Relaxed structures: amorphous SiO2/HfO2 with an oxide layer of 50% Al and 50% Li

Each slab has the added oxide between SiO2 below and HfO2 above. Learned potentials melted, quenched and relaxed it. DFT then relaxed only its middle, for up to 12 steps.

A slab (Al4Hf24Li4O104Si24), relaxed in r2SCAN:
160
Lattice="10.5 0 0 0 10.5 0 0 0 28" pbc="T T F"
O 8.038 7.598 5.319
O 9.515 9.741 5.342
O 1.297 8.131 5.404
O 1.614 5.299 5.522
O 1.598 0.231 5.569
O 8.597 4.931 5.705
O 2.584 2.646 5.818
O 6.602 9.758 5.798
Si 8.099 9.102 5.949
Si 0.568 9.525 5.902
Si 1.216 6.733 6.245
O 4.185 0.449 6.28
O 0.085 3.268 6.316
Si 1.607 3.85 6.326
Si 8.619 6.443 6.283
Si 2.69 1.112 6.401
O 10.165 6.702 6.685
Si 9.147 3.828 6.78
O 7.977 2.748 6.946
Si 5.559 10.349 6.938
O 0.426 9.484 7.528
O 2.138 6.81 7.58
O 8.351 9.051 7.561
O 6.371 1.012 7.685
O 7.773 6.522 7.656
O 2.039 4.202 7.845
O 2.243 1.185 7.971
O 9.152 0.88 8.146
Si 7.746 1.691 8.142
O 5.19 9.317 8.169
O 9.245 4.48 8.288
Si 9.56 9.828 8.316
Si 2.451 5.575 8.593
Si 8.066 5.465 8.836
O 4.051 5.562 8.838
O 6.657 4.666 8.915
O 2.718 9.508 9.424
Si 2.631 0.692 9.462
Si 4.396 9.644 9.525
O 4.256 0.776 9.684
O 7.612 2.225 9.678
Si 5.278 5.046 9.751
O 9.88 9.379 9.85
O 1.65 5.449 9.968
O 8.613 6.11 10.154
O 4.829 3.69 10.441
Li 1.254 8.645 10.377
O 4.969 8.801 10.74
O 1.778 1.119 10.76
O 5.424 6.238 10.883
O 7.741 10.469 10.899
Si 7.44 1.551 11.165
O 2.904 7.286 11.207
Si 8.999 9.543 11.264
Si 1.729 6.161 11.414
O 0.319 7.01 11.395
Si 9.205 6.662 11.532
Si 4.516 7.441 11.499
O 5.92 1.665 11.667
O 8.461 8.088 11.665
Si 4.981 2.975 11.896
O 3.473 2.499 12.188
Si 2.08 1.697 12.303
O 8.403 2.159 12.335
O 9.946 10.204 12.375
O 8.916 5.445 12.579
O 1.978 5.251 12.669
O 0.881 2.686 12.757
Li 7.517 4.003 12.8
O 5.63 3.935 12.983
O 4.617 7.67 13.073
O 2.304 0.693 13.573
Hf 9.285 0.926 13.798
Al 1.476 4.007 13.799
O 9.911 7.527 13.952
Al 9.638 5.828 14.11
O 7.004 7.735 14.086
O 7.505 0.251 14.154
Li 4.523 4.544 14.339
Si 5.453 7.691 14.459
O 2.769 3.394 14.81
O 0.387 4.898 14.853
Al 6.116 0.142 15.17
O 10.219 2.078 15.195
Hf 8.585 8.099 15.206
O 4.893 1.364 15.265
Hf 2.958 1.519 15.312
O 4.994 6.347 15.262
O 5.197 9.073 15.36
O 9.688 9.872 15.424
O 8.742 5.984 15.609
O 1.782 0.305 16.636
Si 9.98 2.504 16.719
O 1.505 7.028 16.737
Hf 10.431 5.747 16.844
O 6.847 10.461 16.799
O 8.616 3.308 16.927
O 6.875 7.665 16.963
Li 5.26 2.34 17.052
O 6.032 4.152 17.095
O 9.658 7.783 17.053
O 0.609 3.648 17.194
Hf 5.348 6.025 17.222
Hf 0.087 9.684 17.191
O 3.349 2.375 17.431
Al 5.575 9.118 17.416
O 9.72 1.12 17.631
O 4.377 7.794 17.807
O 4.454 10.409 17.939
O 3.613 5.358 18.026
Hf 2.749 0.547 18.436
Hf 2.274 3.809 18.42
Hf 7.535 4.074 18.381
O 9.005 5.635 18.351
Hf 2.54 7.217 18.36
Hf 7.827 0.41 18.487
Hf 8.148 7.527 18.526
O 9.18 9.401 18.716
O 1.597 9.187 18.753
O 6.857 2.175 18.934
O 1.236 5.638 18.928
O 6.56 5.886 18.961
O 6.642 9.191 18.986
O 1.458 2.099 19.092
O 2.565 0.438 20.601
O 7.815 0.437 20.605
O 2.563 3.938 20.603
O 7.815 3.937 20.607
O 2.565 7.437 20.599
O 7.817 7.436 20.605
O 0.036 0.437 20.793
O 5.287 0.438 20.797
O 0.035 3.938 20.797
O 5.285 3.935 20.797
O 0.036 7.438 20.796
O 5.289 7.436 20.796
Hf 1.151 2.189 21.084
Hf 6.403 2.188 21.089
Hf 1.15 5.689 21.084
Hf 6.402 5.685 21.087
Hf 1.152 9.187 21.082
Hf 6.403 9.187 21.087
Hf 3.815 0.435 22.187
Hf 9.068 0.436 22.188
Hf 3.814 3.935 22.187
Hf 9.065 3.937 22.191
Hf 3.815 7.436 22.184
Hf 9.066 7.437 22.189
O 2.52 2.189 22.559
O 4.962 2.186 22.614
O 7.771 2.189 22.564
O 10.213 2.185 22.611
O 2.519 5.692 22.558
O 4.96 5.685 22.609
O 7.77 5.688 22.563
O 10.212 5.688 22.612
O 2.521 9.19 22.557
O 4.962 9.185 22.61
O 7.771 9.19 22.562
O 10.214 9.187 22.61

A slab (Al4Hf24Li4O104Si24), relaxed in r2SCAN:
160
Lattice="10.5 0 0 0 10.5 0 0 0 28" pbc="T T F"
O 6.117 7.909 5.231
O 3.55 8.438 5.169
O 8.722 7.001 5.402
O 0.806 8.001 5.363
O 2.307 5.9 5.61
O 5.354 0.035 5.828
Si 2.321 7.546 5.791
O 6.654 5.325 5.871
Si 4.986 8.916 5.856
Si 7.18 6.887 5.961
O 6.625 2.439 6.233
Si 10.06 7.42 6.268
O 7.717 10.283 6.697
Si 6.469 0.862 6.753
O 0.992 3.598 6.804
Si 6.401 3.985 6.814
Si 1.484 5.181 6.859
O 0.138 6.085 7.028
O 9.618 8.591 7.319
O 4.889 4.062 7.383
O 7.299 7.582 7.447
O 2.421 7.739 7.406
O 4.834 8.659 7.462
Si 8.091 9.01 7.684
O 7.447 4.266 8.013
Si 1.266 2.675 8.139
O 2.571 5.163 8.084
O 2.777 10.134 8.249
O 0.709 1.144 8.251
O 2.889 2.609 8.33
Si 3.432 8.661 8.256
O 6.251 1.048 8.378
Si 3.678 4.028 8.45
Si 1.58 0.116 9.247
O 7.543 9.421 9.171
O 0.592 3.476 9.323
Si 7.688 4.706 9.566
Si 6.67 0.214 9.698
O 3.583 7.956 9.664
O 3.934 4.315 10.019
O 9.242 5.047 10.022
O 6.791 5.974 10.012
O 0.726 9.503 9.957
Li 0.038 7.844 10.127
O 5.248 0.089 10.504
O 2.526 0.791 10.473
O 7.192 3.482 10.506
O 7.776 0.965 10.607
Si 10.428 4.056 10.63
Si 4.018 7.85 11.197
Si 3.824 0.268 11.294
Si 8.04 2.378 11.317
O 5.641 7.984 11.268
O 9.597 2.863 11.383
Al 2.988 4.86 11.394
Si 6.784 6.845 11.378
O 1.157 4.594 11.552
O 8.265 7.427 11.603
O 3.422 6.514 11.815
Li 1.182 9.228 11.855
O 3.474 9.248 11.904
O 0.348 7.496 11.96
O 4.004 1.294 12.525
O 6.364 6.08 12.743
Si 9.467 7.563 12.7
O 7.487 2.288 12.825
O 3.548 3.924 12.817
Li 5.538 4.345 13.4
O 9.238 9.017 13.45
Si 3.47 2.465 13.501
Li 1.089 4.246 13.596
O 1.602 10.186 13.691
O 9.809 1.415 13.812
O 1.862 2.28 13.909
O 9.214 6.588 14.087
Si 0.83 1.015 14.234
Si 8.324 2.032 14.202
Al 5.879 6.835 14.25
O 4.488 2.49 14.784
O 8.507 3.511 14.828
O 4.045 7.465 14.805
O 5.479 5.314 14.991
Hf 2.787 9.114 15.045
O 7.371 1.096 15.112
O 4.393 10.269 15.106
O 7.021 7.733 15.27
Hf 9.132 8.411 15.289
O 0.51 4.789 15.409
O 0.831 8.317 15.671
O 0.698 0.762 15.818
Hf 9.071 5.128 15.767
Hf 5.499 1.175 15.855
Al 4.23 6.009 15.902
O 3.096 5.021 16.697
O 9.428 6.948 16.787
O 8.238 9.349 16.875
O 7.189 5.544 17.114
O 2.723 9.649 17.052
Hf 1.23 4.366 17.207
O 7.023 2.86 17.326
Al 0.512 7.661 17.304
O 2.042 2.495 17.435
O 4.843 6.796 17.414
Hf 6.813 7.699 17.375
O 9.74 3.951 17.523
Hf 1.224 0.532 17.658
O 4.688 1.27 17.727
O 5.629 9.228 17.851
Si 6.579 4.299 17.966
O 1.4 6.327 17.965
O 0.245 9.156 18.231
O 10.036 1.126 18.489
O 5.019 4.258 18.476
Hf 8.624 2.585 18.668
Hf 3.638 2.66 18.716
Hf 3.402 6.096 18.664
Hf 3.964 9.686 18.674
Hf 8.846 9.758 18.754
O 7.756 8.049 19.14
O 2.625 0.81 19.238
O 7.654 0.859 19.23
O 2.436 4.324 19.215
O 3.003 7.978 19.214
O 7.562 4.259 19.283
O 8.987 2.648 20.866
O 3.738 2.65 20.868
O 3.739 6.139 20.866
O 8.987 6.144 20.866
O 3.741 9.64 20.862
O 8.993 9.642 20.866
O 1.208 2.643 21.057
O 6.458 2.644 21.06
O 1.209 6.142 21.057
O 6.459 6.142 21.062
O 1.213 9.643 21.064
O 6.464 9.641 21.055
Hf 2.325 0.894 21.347
Hf 7.576 0.894 21.342
Hf 2.328 4.394 21.349
Hf 7.577 4.394 21.348
Hf 2.328 7.891 21.344
Hf 7.579 7.892 21.348
Hf 4.993 9.64 22.446
Hf 4.99 2.643 22.453
Hf 10.239 2.643 22.451
Hf 4.99 6.141 22.454
Hf 10.241 6.142 22.451
Hf 10.24 9.642 22.453
O 3.693 0.895 22.818
O 8.941 0.896 22.819
O 3.694 4.4 22.827
O 8.945 4.4 22.824
O 3.697 7.893 22.817
O 8.947 7.895 22.823
O 0.884 0.894 22.876
O 6.135 0.89 22.867
O 0.888 4.39 22.874
O 6.138 4.389 22.878
O 0.89 7.89 22.874
O 6.14 7.894 22.875

A slab (Al4Hf24Li4O104Si24), relaxed in r2SCAN:
160
Lattice="10.5 0 0 0 10.5 0 0 0 28" pbc="T T F"
O 10.174 3.996 5.33
O 0.719 6.55 5.398
O 10.313 9.225 5.491
O 7.575 3.194 5.632
O 9.475 1.37 5.721
O 2.319 4.42 5.709
O 6.128 1.006 5.808
Si 9.132 2.937 6.039
O 4.923 3.544 5.983
Si 0.816 5 5.962
Si 0.765 8.012 6.102
O 2.261 8.677 6.162
Si 6.217 2.586 6.309
O 4.152 6.164 6.251
Si 10.264 0.127 6.375
O 5.412 8.695 6.385
Si 3.755 4.588 6.481
O 3.888 0.28 6.561
O 1.303 0.606 6.591
Si 5.433 10.312 6.702
Si 2.505 10.096 6.964
Si 4.936 7.294 7.127
O 9.269 3.171 7.643
O 0.504 5.069 7.561
O 6.242 6.45 7.574
O 0.287 7.834 7.646
O 9.679 10.195 7.838
O 6.409 2.52 7.934
O 3.454 4.271 8.045
O 8.171 8.088 7.996
O 6.099 10.469 8.185
Si 9.75 4.507 8.428
O 4.032 7.667 8.431
Si 9.619 8.668 8.396
O 8.523 5.543 8.554
Si 7.463 6.754 8.567
O 2.544 9.824 8.556
Si 6.594 1.3 8.996
O 3.793 1.743 9.32
Si 3.242 3.281 9.345
O 8.163 1.354 9.499
O 1.667 3.035 9.541
Si 3.342 8.739 9.461
O 9.908 8.764 9.937
O 10.029 4.254 9.974
O 7.027 6.973 10.119
O 4.385 9.693 10.231
O 5.917 1.276 10.461
Si 4.365 0.782 10.555
O 2.396 8.042 10.586
Si 0.584 3.293 10.685
O 3.773 3.974 10.706
Si 8.791 1.435 10.98
O 10.332 1.895 11.024
Si 9.55 9.035 11.453
Si 7.572 6.651 11.632
O 8.694 10.422 11.685
O 8.208 5.197 11.778
O 3.806 1.008 12.01
O 1.142 4.029 11.998
O 8.779 7.746 11.977
O 7.904 2.204 12.095
Si 1.781 8.139 12.095
O 0.461 9.135 12.21
Si 4.206 4.128 12.263
O 5.766 4.187 12.307
O 1.072 6.678 12.434
Al 7.434 3.898 12.628
O 6.484 6.963 12.773
Si 1.644 5.249 12.936
O 3.307 5.408 12.854
Al 7.3 0.567 13.221
O 2.737 8.666 13.244
O 6.673 9.484 13.359
O 3.672 3.124 13.479
Al 4.278 1.444 13.638
Li 9.861 7.553 13.714
O 6.026 1.649 13.866
Si 6.755 8.021 14.036
O 7.92 4.007 14.316
O 1.363 4.868 14.477
O 8.338 0.87 14.563
O 8.217 7.612 14.683
O 3.602 0.552 14.968
Hf 2.121 9.415 15.013
Li 7.722 5.775 15.133
O 5.575 7.718 15.101
Hf 3.365 4.485 15.203
O 0.589 8.024 15.15
O 0.751 0.286 15.269
Hf 7.215 2.529 15.451
O 5.333 4.16 15.509
Li 10.123 4.482 15.568
Al 9.625 0.561 15.748
O 9.1 2.209 16.33
O 3.46 6.053 16.465
O 3.386 9.027 16.523
O 3.163 3.112 16.574
O 9.031 5.847 16.626
Hf 9.815 7.721 16.618
O 5.732 1.784 16.716
O 9.057 9.67 16.774
Hf 4.327 0.351 16.962
Hf 5.038 7.62 17.042
O 7.29 3.645 17.419
O 7.066 7.652 17.384
Hf 5.215 3.731 17.474
O 5.764 9.659 17.66
O 5.763 5.667 17.795
O 0.865 7.193 17.796
O 0.42 1.932 18.104
O 1.273 4.555 18.222
Hf 7.692 5.869 18.234
Hf 9.047 2.555 18.293
Hf 2.482 6.182 18.287
Hf 7.7 9.416 18.338
Hf 2.131 2.765 18.389
O 3.541 1.147 18.566
Li 10.446 5.729 18.746
O 3.895 7.555 18.79
O 8.919 7.734 18.816
O 8.492 0.746 18.856
O 3.771 4.249 18.853
O 9.105 4.474 18.947
O 2.392 2.564 20.479
O 7.643 2.566 20.483
O 2.384 6.05 20.482
O 7.633 6.05 20.483
O 2.39 9.554 20.48
O 7.643 9.553 20.481
O 4.917 2.559 20.676
O 10.166 2.555 20.673
O 4.909 6.058 20.682
O 10.16 6.052 20.678
O 4.913 9.555 20.677
O 10.167 9.55 20.67
Hf 3.802 0.808 20.965
Hf 9.053 0.802 20.963
Hf 3.796 4.306 20.968
Hf 9.043 4.302 20.969
Hf 3.796 7.805 20.969
Hf 9.048 7.801 20.966
Hf 1.134 2.555 22.061
Hf 6.385 2.558 22.066
Hf 1.129 6.05 22.065
Hf 6.38 6.055 22.069
Hf 1.133 9.551 22.061
Hf 6.383 9.555 22.063
O 2.424 0.807 22.43
O 7.676 0.807 22.43
O 2.42 4.304 22.439
O 7.67 4.306 22.444
O 2.421 7.803 22.436
O 7.673 7.803 22.434
O 5.236 0.806 22.491
O 10.485 0.801 22.488
O 5.229 4.306 22.497
O 10.479 4.302 22.495
O 5.231 7.81 22.499
O 10.482 7.803 22.494

A slab (Al4Hf24Li4O104Si24), relaxed in r2SCAN:
160
Lattice="10.5 0 0 0 10.5 0 0 0 28" pbc="T T F"
O 3.506 0.895 5.168
O 6.03 0.002 5.295
O 0.724 1.404 5.318
O 8.492 1.073 5.396
O 3.828 8.836 5.607
Si 4.524 10.298 5.831
Si 2.151 1.126 6.051
Si 7.138 0.727 6.241
Si 9.848 1.529 6.176
O 7.426 4.479 6.224
O 1.508 7.546 6.168
O 4.62 3.964 6.28
O 1.972 4.996 6.377
O 9.909 5.659 6.458
O 9.697 3.078 6.582
Si 2.565 8.672 6.651
O 6.497 2.115 6.811
Si 0.924 6.165 6.843
O 1.912 10.171 6.773
O 2.488 2.455 6.947
Si 6.124 3.7 6.883
Si 3.104 3.962 6.947
Si 8.919 4.444 6.93
O 7.571 10.186 7.424
O 4.598 0.019 7.469
O 9.974 0.565 7.489
O 3.237 8.404 8.126
Si 8.942 10.105 8.307
O 6.092 4.233 8.426
O 3.309 4.565 8.413
O 0.801 6.593 8.412
O 8.658 4.427 8.549
O 9.435 8.549 8.541
Si 4.135 9.627 8.754
Si 4.639 4.268 9.291
Li 6.38 6.556 9.397
Si 0.195 7.763 9.395
O 5.324 8.646 9.435
O 8.43 0.008 9.832
O 3.61 0.176 9.875
O 4.35 2.926 10.061
Si 8.596 4.355 10.123
O 4.916 5.609 10.124
O 1.25 8.811 10.129
O 7.906 5.836 10.438
O 7.638 3.136 10.639
O 10.05 4.108 10.75
O 10.166 6.915 10.652
Si 5.232 8.569 11.088
Si 7.819 9.922 11.248
Hf 3.45 1.701 11.364
Si 8.755 6.856 11.424
O 8.268 8.378 11.426
O 3.667 8.515 11.44
O 1.818 2.874 11.515
Si 2.115 8.971 11.538
O 6.194 9.827 11.471
Si 5.005 5.725 11.786
O 5.793 7.198 11.752
Si 6.652 3.121 11.909
Si 0.41 3.487 11.999
O 5.472 2.032 12.079
O 6.159 4.613 12.183
O 2.248 10.465 12.228
O 8.367 0.332 12.437
O 3.653 5.449 12.455
O 10.019 2.298 12.637
O 1.446 8.011 12.653
O 8.762 6.083 12.819
O 0.47 4.677 13.137
O 7.446 2.644 13.32
Si 8.773 1.597 13.353
O 3.533 1.86 13.535
Li 2.638 4.81 13.797
Si 9.805 5.545 13.955
Si 1.402 7.589 14.224
Hf 2.853 0.09 14.345
Hf 5.316 2.492 14.305
O 10.438 6.934 14.519
O 2.43 6.489 14.735
O 9.041 1.193 14.839
O 5.19 4.333 14.752
O 4.617 9.987 14.791
O 9.043 4.67 15.066
O 1.637 8.982 15.059
O 5.721 7.346 15.494
O 2.199 4.017 15.553
O 2.052 1.009 15.841
Al 5.462 5.701 15.799
O 5.438 2.037 16.155
Al 2.138 5.636 16.273
Al 9.54 1.256 16.479
Al 1.864 2.629 16.477
Hf 5.358 9.004 16.481
O 0.115 2.663 16.849
O 3.992 5.32 16.919
Hf 9.157 4.101 17
O 6.702 4.953 16.991
O 0.325 5.394 16.981
O 6.944 10.007 16.999
O 10.338 10.351 17.041
O 2.43 7.248 17.299
Hf 1.573 9.317 17.262
O 3.635 9.798 17.29
O 8.245 2.162 17.399
Hf 5.014 3.475 17.526
O 3.144 2.574 17.77
Li 9.096 9.024 17.865
O 8.565 7.232 18.129
O 5.401 7.485 18.222
O 0.411 8.27 18.445
Hf 7.103 0.763 18.574
Hf 6.99 6.274 18.633
Hf 3.74 0.8 18.72
Hf 0.023 6.409 18.693
Hf 3.651 6.395 18.688
O 5.511 2.179 18.856
O 8.874 4.863 18.933
Li 10.49 0.447 19.015
O 1.909 10.44 19.044
O 5.201 4.97 19.159
O 1.879 5.389 19.17
O 5.374 10.208 19.202
O 8.7 10.315 19.213
O 0.079 0.988 20.798
O 3.575 0.986 20.802
O 7.078 0.987 20.803
O 0.081 6.237 20.794
O 3.566 6.238 20.794
O 7.07 6.237 20.79
O 0.08 3.711 20.996
O 3.577 3.71 20.994
O 7.082 3.712 20.992
O 0.074 8.962 20.989
O 3.573 8.961 20.995
O 7.075 8.961 20.986
Hf 1.828 4.828 21.282
Hf 5.327 4.827 21.276
Hf 8.831 4.825 21.279
Hf 1.824 10.079 21.282
Hf 5.325 10.078 21.286
Hf 8.826 10.079 21.282
Hf 0.08 2.239 22.386
Hf 3.579 2.241 22.385
Hf 7.08 2.244 22.385
Hf 0.074 7.492 22.379
Hf 3.571 7.489 22.379
Hf 7.073 7.491 22.375
O 5.321 6.198 22.745
O 8.824 6.2 22.746
O 1.826 0.947 22.757
O 5.328 0.948 22.759
O 8.833 0.948 22.755
O 1.83 3.39 22.812
O 5.331 3.391 22.805
O 8.829 3.391 22.812
O 1.824 6.199 22.756
O 1.82 8.641 22.809
O 5.326 8.638 22.807
O 8.821 8.64 22.806

A slab (Al4Hf24Li4O104Si24), relaxed in r2SCAN:
160
Lattice="10.5 0 0 0 10.5 0 0 0 28" pbc="T T F"
O 4.682 3.587 5.183
O 3.889 1.062 5.267
O 7.399 4.626 5.295
O 5.248 6.187 5.26
O 4.439 8.883 5.357
O 2.062 2.992 5.619
O 0.279 1.008 5.699
Si 5.783 4.693 5.678
Si 3.622 2.554 5.906
O 9.86 3.636 5.871
O 9.553 6.292 6.029
O 8.658 9.953 5.955
Si 5.192 7.603 6.055
Si 4.602 10.347 6.064
O 6.201 0.14 6.232
Si 0.587 2.57 6.191
Si 8.778 4.847 6.195
O 6.732 8.081 6.332
O 0.325 8.695 6.466
Si 10.162 10.208 6.497
Si 7.301 9.563 6.734
Si 10.303 7.266 7.12
O 5.727 4.439 7.27
O 4.367 7.405 7.425
O 3.867 2.398 7.525
O 4.069 10.345 7.609
O 8.222 4.952 7.742
O 1.017 6.368 7.736
O 0.714 2.523 7.807
O 10.142 0.188 8.051
O 7.586 9.566 8.337
Si 6.739 4.906 8.428
O 9.318 7.638 8.364
Si 4.22 1.172 8.551
Si 10.347 1.604 8.818
O 8.843 2.227 8.821
Si 4.479 6.776 8.898
O 3.216 5.761 9.1
O 6.015 6.203 9.069
Si 1.614 6.059 9.215
Si 8.776 8.924 9.18
O 5.584 1.106 9.43
O 6.726 3.752 9.533
O 3.034 1.094 9.684
O 0.791 4.782 9.789
Si 7.977 2.877 10.023
O 4.37 7.902 10.019
O 1.348 7.302 10.231
O 0.339 1.507 10.313
O 9.063 9.263 10.626
O 8.904 3.961 10.792
O 7.478 1.723 11.009
Si 10.333 4.621 11.103
O 5.993 9.667 11.133
Si 6.106 0.829 11.181
Si 3.343 0.833 11.264
Si 4.692 8.72 11.363
O 3.426 9.734 11.592
O 4.72 1.529 11.756
Si 0.679 1.962 11.829
O 10.15 6.071 11.774
Si 0.847 7.198 11.795
O 2.216 1.579 12.118
O 0.579 3.557 12.055
Li 9.487 9.77 12.391
O 0.46 8.567 12.54
O 4.824 7.647 12.591
O 2.036 6.7 12.78
O 10.35 1.125 12.906
O 6.667 0.723 12.999
Li 3.58 5.842 12.974
Li 7.623 2.343 13.823
Hf 1.752 8.371 14.164
O 8.402 9.439 14.154
O 2.212 10.223 14.226
Si 7.011 10.254 14.241
Al 1.008 0.979 14.29
Al 5.143 7.753 14.311
Li 5.308 1.875 14.54
O 6.377 3.541 14.528
O 3.938 4.662 14.65
O 5.83 9.259 14.689
O 1.48 2.546 14.852
O 6.017 6.301 14.983
Si 5.529 4.705 15.119
O 3.514 7.481 15.069
O 7.135 0.946 15.412
Al 2.812 3.416 15.442
O 10.349 0.326 15.46
O 0.357 8.174 15.453
Al 9.374 9.097 15.59
O 3.962 2.161 15.976
O 8.375 7.851 16.628
Hf 3.621 6.341 16.734
O 2.44 4.597 16.779
O 5.367 4.839 16.833
O 8.396 5.015 16.998
Hf 7.106 6.506 17.205
O 8.88 10.105 17.172
O 1.929 10.191 17.235
Hf 0.155 0.864 17.316
O 5.377 0.098 17.395
Hf 7.32 0.974 17.386
O 5.185 7.496 17.41
Hf 3.494 1.009 17.511
O 9.142 2.165 17.668
O 1.585 2.179 17.829
O 2.562 7.33 17.938
O 6.806 2.643 18.335
Hf 8.7 3.926 18.537
Hf 1.966 3.917 18.654
Hf 5.302 3.877 18.728
Hf 8.873 8.735 18.701
Hf 1.664 8.838 18.735
Hf 5.482 9.039 18.703
O 3.841 2.497 18.82
O 0.014 7.737 18.811
O 7.16 7.695 18.912
O 0.104 4.588 19.066
O 3.643 5.105 19.138
O 0.051 10.323 19.139
O 7.169 10.264 19.139
O 6.997 5.084 19.162
O 3.623 9.951 19.172
O 1.849 3.819 20.814
O 5.347 3.818 20.813
O 8.843 3.82 20.816
O 1.858 9.069 20.81
O 5.359 9.068 20.815
O 8.854 9.07 20.811
O 1.851 1.098 21.004
O 5.352 1.097 21.011
O 8.851 1.101 21.008
O 1.852 6.347 21.008
O 5.354 6.348 21.01
O 8.853 6.348 21.009
Hf 0.101 5.234 21.297
Hf 3.602 5.234 21.295
Hf 7.101 5.233 21.298
Hf 0.101 10.485 21.29
Hf 3.601 10.484 21.294
Hf 7.102 10.484 21.297
Hf 1.849 2.57 22.397
Hf 5.348 2.572 22.399
Hf 8.848 2.57 22.401
Hf 1.855 7.822 22.396
Hf 5.356 7.821 22.4
Hf 8.855 7.821 22.398
O 0.101 1.423 22.821
O 3.596 1.426 22.82
O 7.1 1.423 22.825
O 0.094 3.866 22.77
O 3.597 3.869 22.771
O 7.092 3.866 22.774
O 0.105 6.675 22.824
O 3.604 6.678 22.82
O 7.106 6.674 22.825
O 0.104 9.117 22.763
O 3.606 9.12 22.771
O 7.107 9.117 22.773

A slab (Al4Hf24Li4O104Si24), relaxed in r2SCAN:
160
Lattice="10.5 0 0 0 10.5 0 0 0 28" pbc="T T F"
O 6.951 3.549 5.229
O 6.337 0.711 5.299
O 4.456 2.57 5.6
O 8.089 6.135 5.555
O 9.718 8.455 5.611
Si 6.037 2.273 5.74
O 7.079 8.586 5.781
O 1.895 8.942 5.763
O 0.237 0.528 5.906
Si 8.378 7.651 6.147
O 2.039 2.406 6.236
Si 7.242 4.876 6.201
Si 0.393 9.435 6.205
Si 6.135 9.835 6.22
O 3.613 6.975 6.29
O 4.548 9.423 6.27
O 5.799 5.492 6.595
Si 3.227 8.515 6.618
O 9.952 2.892 6.727
Si 0.662 1.818 6.812
Si 3.451 2.865 6.855
O 3.433 4.455 7.137
Si 4.321 5.8 7.161
O 6.229 2.314 7.338
O 8.01 4.345 7.546
O 8.595 7.397 7.734
O 6.647 10.227 7.718
O 0.296 9.447 7.818
Si 8.977 3.139 8.01
O 2.76 8.645 8.192
Si 6.831 1.205 8.339
O 3.767 2.085 8.273
O 0.946 1.65 8.423
O 8.358 1.677 8.441
O 4.397 6.359 8.657
Si 1.286 8.733 8.88
Li 10.137 0.572 8.963
O 0.512 7.299 9.056
Si 9.365 7.358 9.219
O 9.497 3.644 9.442
Si 4.618 2.391 9.607
O 5.161 3.953 9.601
O 5.973 1.445 9.681
Si 4.44 5.372 9.958
O 8.843 8.692 10.024
O 1.2 9.626 10.23
O 9.207 6.154 10.394
O 2.975 5.082 10.529
Li 7.797 4.7 10.646
O 10.457 1.449 10.725
Si 10.01 2.984 10.842
O 3.718 2.11 10.867
O 5.317 6.085 11.089
O 0.819 3.791 11.245
Si 0.681 0.159 11.409
Si 1.88 4.887 11.68
Si 8.72 8.986 11.665
O 8.751 3.237 11.833
O 1.116 6.338 11.772
Si 9.986 6.364 11.93
O 7.187 9.37 11.999
O 4.543 9.967 11.956
Al 3.659 0.972 12.13
O 9.814 10.084 12.059
O 1.939 0.518 12.353
O 9.23 7.671 12.423
O 7.21 5.334 12.588
Si 5.755 6.014 12.658
Si 5.724 9.199 12.722
O 2.502 4.277 13.072
O 9.834 5.302 13.135
O 5.561 7.586 13.088
Al 8.439 4.262 13.245
O 4.379 2.16 13.423
O 4.892 4.936 13.562
Si 3.835 3.721 13.83
Li 2.046 9.951 13.939
O 5.705 9.991 14.17
O 0.535 9.103 14.261
O 8.378 3.765 14.886
Li 0.17 5.532 14.88
O 7.827 8.159 15.026
O 3.206 0.26 15.26
Hf 4.878 1.289 15.427
O 3.581 3.304 15.386
Si 0.667 8.196 15.509
Al 6.544 9.184 15.485
O 2.17 7.536 15.62
O 10.077 7.009 15.888
O 6.496 0.213 16.387
O 6.055 2.703 16.608
Hf 7.89 3.576 16.745
Hf 8.126 7.276 16.747
O 5.973 8.07 16.738
O 0.746 9.229 16.894
O 1.36 2.016 17.015
O 1.572 5.276 17.042
O 4.102 5.43 17.032
O 7.138 5.476 17
Hf 2.344 0.13 17.104
O 8.729 1.759 17.185
Hf 2.821 3.678 17.332
O 3.963 1.454 17.408
Hf 2.896 7.023 17.392
O 8.461 9.131 17.507
Al 7.911 0.281 17.709
O 3.585 9.134 17.695
O 9.555 3.963 18.002
Hf 10.463 2.024 18.481
Hf 5.598 5.485 18.46
O 9.494 7.06 18.474
Hf 5.414 8.72 18.537
Hf 5.496 2.166 18.56
Hf 0.237 5.493 18.559
Hf 10.231 9.02 18.653
O 4.232 3.703 18.789
O 6.527 0.252 18.94
O 4.325 7.071 18.909
O 1.541 7.195 18.932
O 1.415 0.21 18.969
O 9.349 0.312 18.995
O 1.453 3.657 19.028
O 6.828 3.677 18.951
O 6.8 7.202 19.01
O 0.342 1.954 20.641
O 5.591 1.954 20.648
O 0.342 5.455 20.642
O 5.591 5.454 20.648
O 0.343 8.954 20.643
O 5.593 8.953 20.647
O 2.869 1.949 20.843
O 8.117 1.949 20.843
O 2.87 5.449 20.841
O 8.118 5.45 20.842
O 2.871 8.949 20.839
O 8.12 8.948 20.843
Hf 1.758 0.199 21.127
Hf 7.007 0.198 21.132
Hf 1.757 3.699 21.126
Hf 7.006 3.7 21.131
Hf 1.757 7.199 21.125
Hf 7.006 7.199 21.131
Hf 4.342 1.948 22.232
Hf 9.595 1.949 22.227
Hf 4.341 5.449 22.232
Hf 9.594 5.449 22.228
Hf 4.342 8.948 22.23
Hf 9.595 8.947 22.229
O 0.389 0.203 22.599
O 5.638 0.201 22.604
O 0.389 3.7 22.598
O 5.638 3.701 22.606
O 0.39 7.202 22.6
O 5.638 7.202 22.605
O 3.197 0.199 22.654
O 8.449 0.199 22.655
O 3.197 3.7 22.654
O 8.449 3.7 22.654
O 3.196 7.199 22.653
O 8.449 7.198 22.656
